Relaxed surfaces of LaGa3Cu (P4/nmm)

Miller indices refer to the conventional cell with roughly a = 4.3 Å, c = 10.5 Å. A slab's termination, or an adsorbate's site, needn't be the most stable one. Unless it was free, the lattice is the bulk crystal's, which may come from another functional.

A (001) slab with Ga4La2 beyond the crystal's formula (Cu4Ga16La6), relaxed in r2SCAN:
26
Lattice="6.1518 0 0 0 6.1518 0 0 0 31.1233" pbc="T T F"
La 6.103 1.526 9.536
Ga 2.033 5.309 9.701
Ga 3.723 3.633 9.844
Ga 3.011 1.349 10.522
Ga 5.964 4.565 10.551
Ga 1.558 3.098 11.755
Ga 4.708 0.114 11.915
La 4.602 3.07 13.242
La 1.535 6.144 13.189
Ga 1.546 3.095 14.319
Ga 4.613 6.147 14.417
Cu 0.043 4.612 15.544
Cu 0.063 1.547 15.561
Cu 3.013 1.528 15.562
Cu 3.033 4.616 15.579
Ga 4.615 3.08 16.707
Ga 1.53 6.133 16.804
La 4.625 0.005 17.881
La 1.54 3.084 17.934
Ga 4.52 2.962 19.208
Ga 1.518 6.13 19.369
Ga 0.065 1.727 20.601
Ga 3.263 4.663 20.573
Ga 5.504 5.595 21.279
Ga 1.043 3.919 21.422
La 3.124 1.55 21.587

A (001) slab with Cu2Ga2La2 beyond the crystal's formula (Cu4Ga8La4), relaxed in r2SCAN:
16
Lattice="4.3499 0 0 0 4.3499 0 0 0 30.7055" pbc="T T F"
La 1.087 1.087 8.109
Ga 3.262 3.262 8.947
Cu 3.262 1.087 10.231
Cu 1.087 3.262 10.231
Ga 1.087 1.087 11.4
La 3.262 3.262 12.642
Ga 1.087 1.087 13.894
Ga 3.262 1.087 15.353
Ga 1.087 3.262 15.353
Ga 3.262 3.262 16.812
La 1.087 1.087 18.064
Ga 3.262 3.262 19.305
Cu 3.262 1.087 20.474
Cu 1.087 3.262 20.474
Ga 1.087 1.087 21.758
La 3.262 3.262 22.597

A (001) slab with Ga6 beyond the crystal's formula (Cu4Ga18La4), relaxed in r2SCAN:
26
Lattice="6.1518 0 0 0 6.1518 0 0 0 28.7097" pbc="T T F"
Ga 1.538 0 8.136
Ga 3.211 1.704 9.081
Ga 6.017 1.704 9.081
Ga 3.211 4.447 9.081
Ga 6.017 4.447 9.081
Ga 4.614 0 10.634
Ga 1.538 3.076 10.693
La 1.538 0 11.936
La 4.614 3.076 11.964
Ga 4.614 0 13.167
Ga 1.538 3.076 13.218
Cu 3.104 1.538 14.355
Cu 6.123 1.538 14.355
Cu 3.104 4.614 14.355
Cu 6.123 4.614 14.355
Ga 1.538 0 15.492
Ga 4.614 3.076 15.543
La 4.614 0 16.746
La 1.538 3.076 16.774
Ga 1.538 0 18.016
Ga 4.614 3.076 18.075
Ga 3.211 1.372 19.629
Ga 6.017 1.372 19.629
Ga 3.211 4.78 19.629
Ga 6.017 4.78 19.629
Ga 1.538 3.076 20.574

A (001) slab with Ga10La2 beyond the crystal's formula (Cu4Ga22La6), relaxed in r2SCAN:
32
Lattice="4.3499 0 0 0 8.6999 0 0 0 31.1233" pbc="T T F"
Ga 3.262 5.915 8.249
La 3.262 1.033 8.251
Ga 1.087 3.232 8.804
Ga 1.087 7.496 8.797
Ga 3.262 3.387 10.347
Ga 1.087 5.372 10.394
Ga 1.087 0.973 10.509
Ga 3.262 7.605 10.557
Ga 3.262 1.136 11.881
Ga 3.262 5.447 11.922
La 1.087 3.272 13.059
La 1.087 7.58 13.178
Ga 3.262 1.061 14.417
Ga 3.262 5.384 14.44
Cu 1.087 1.15 15.554
Cu 3.262 3.2 15.569
Cu 1.087 5.467 15.571
Cu 3.262 7.583 15.552
Ga 1.087 3.289 16.706
Ga 1.087 7.666 16.683
La 3.262 5.47 17.945
La 3.262 1.078 18.064
Ga 1.087 3.214 19.242
Ga 1.087 7.603 19.202
Ga 3.262 3.377 20.614
Ga 1.087 5.445 20.566
Ga 3.262 7.678 20.73
Ga 1.087 0.963 20.776
Ga 3.262 1.118 22.32
Ga 3.262 5.554 22.326
La 1.087 3.317 22.872
Ga 1.087 7.135 22.874

A (001) slab with Ga6 beyond the crystal's formula (Cu4Ga18La4), relaxed in r2SCAN:
26
Lattice="4.3499 0 0 0 8.6999 0 0 0 28.7097" pbc="T T F"
Ga 1.087 3.259 8.175
Ga 3.262 7.609 8.849
Ga 1.087 0.762 8.937
Ga 1.087 5.755 8.943
Ga 3.262 3.265 9.426
Ga 3.262 0.999 10.646
Ga 3.262 5.529 10.653
La 1.087 3.26 11.949
La 1.087 7.612 11.957
Ga 3.262 1.085 13.184
Ga 3.262 5.439 13.192
Cu 1.087 1.092 14.351
Cu 3.262 3.258 14.358
Cu 1.087 5.436 14.352
Cu 3.262 7.614 14.358
Ga 1.087 3.265 15.526
Ga 1.087 7.611 15.518
La 3.262 1.09 16.761
La 3.262 5.438 16.753
Ga 1.087 3.351 18.064
Ga 1.087 7.521 18.057
Ga 1.087 1.085 19.284
Ga 3.262 3.588 19.773
Ga 3.262 7.295 19.767
Ga 1.087 5.441 19.86
Ga 3.262 1.091 20.534
